Relaxed crystal structures

Na2MnSe2 (Ibam), relaxed in r2SCAN:
{"group": "Ibam", "cell": {"a": 6.804, "b": 11.766, "c": 5.993}, "sites": [["Na", "8j", 0.1517, 0.3588, 0], ["Mn", "4a", 0, 0, 0.25], ["Se", "8j", 0.2207, 0.1146, 0]]}

GdAgSe2 (R-3m), relaxed in r2SCAN:
{"group": "R-3m", "cell": {"a": 4.201, "c": 19.236}, "sites": [["Ag", "3a", 0, 0, 0], ["Gd", "3b", 0, 0, 0.5], ["Se", "6c", 0, 0, 0.2494]]}
